Relaxed point defects in Cd5TeSe4 (P3m1)

Each is one defect in a periodic cell, named by the atoms that it adds and removes. Nearby atoms may have rearranged, and its site needn't be the most stable one. Unless it was free, the lattice is the bulk crystal's, which may come from another functional.

One interstitial P atom (Cd40PSe32Te8, net moment 1 μB), relaxed in r2SCAN+rVV10 with the lattice free:
81
Lattice="4.3734 7.5417 0.0509 4.3734 -7.5417 -0.0509 -0.0001 -0.241 -36.112" pbc="T T T"
Cd 4.38 -7.25 -35.586
Se 4.38 2.456 -35.273
Se 4.38 -4.733 -35.137
Se 2.226 -1.25 -35.076
Se 6.534 -1.25 -35.076
Cd 4.38 2.469 -32.617
Cd 4.38 -4.977 -32.483
Cd 2.236 -1.313 -32.433
Cd 6.525 -1.313 -32.433
Se 4.38 -7.553 -31.769
Se 2.144 -3.834 -31.66
Se 6.617 -3.834 -31.66
Se 4.38 0.001 -31.622
Cd 4.38 -7.566 -29.111
Cd 2.177 -3.818 -29.01
Cd 6.584 -3.818 -29.01
Cd 4.38 -0.028 -28.973
Se 4.38 -5.066 -28.214
Se 2.181 -1.292 -28.193
Se 6.58 -1.292 -28.193
Se 4.38 2.471 -28.107
Cd 4.38 -5.095 -25.561
Cd 2.187 -1.32 -25.54
Cd 6.574 -1.32 -25.54
Cd 4.38 2.448 -25.459
Se 4.38 -7.615 -24.736
Se 2.201 -3.84 -24.707
Se 6.56 -3.84 -24.707
Se 4.38 -0.087 -24.687
Cd 4.38 -7.627 -22.085
Cd 2.195 -3.855 -22.055
Cd 6.566 -3.855 -22.055
Cd 4.38 -0.088 -22.035
Se 4.38 -5.115 -21.233
Se 2.193 -1.342 -21.208
Se 6.568 -1.342 -21.208
Se 4.38 2.426 -21.183
Cd 4.38 -5.141 -18.583
Cd 2.195 -1.367 -18.558
Cd 6.565 -1.367 -18.558
Cd 4.38 2.401 -18.528
Se 2.196 -3.891 -17.744
Se 0.007 -0.123 -17.715
Se 4.38 -0.124 -17.709
Se 2.192 3.65 -17.693
Cd 2.205 -3.896 -15.092
Cd 4.38 -0.143 -15.055
Cd 2.182 3.646 -15.041
Cd 4.38 7.404 -15.015
Se 4.38 -5.168 -14.259
Se 4.38 2.386 -14.254
Se 2.19 -1.39 -14.222
Se 6.57 -1.39 -14.222
Cd 4.38 -5.212 -11.62
Cd 2.174 -1.41 -11.577
Cd 6.587 -1.41 -11.577
Cd 4.38 2.375 -11.629
Te 4.38 -0.143 -10.499
Te 2.198 3.588 -10.445
Te 6.563 3.588 -10.445
Te 4.38 7.37 -10.344
Cd 4.38 -0.081 -7.689
Cd 2.193 3.554 -7.628
Cd 6.568 3.554 -7.628
Cd 4.38 7.358 -7.49
Se 2.261 -1.453 -6.888
Se 6.5 -1.453 -6.888
Se 4.38 -5.19 -6.79
Se 4.38 2.371 -6.65
Cd 2.282 -1.555 -4.245
Cd 6.479 -1.555 -4.245
Cd 4.38 -5.396 -4.093
Cd 4.38 2.35 -3.974
P 4.38 7.189 -3.951
Te 4.38 -0.226 -2.89
Te 2.114 3.526 -2.842
Te 6.647 3.526 -2.842
Te 4.38 6.503 -1.649
Cd 2.114 -3.456 -0.084
Cd 6.647 -3.456 -0.084
Cd 4.38 0.15 -0.04
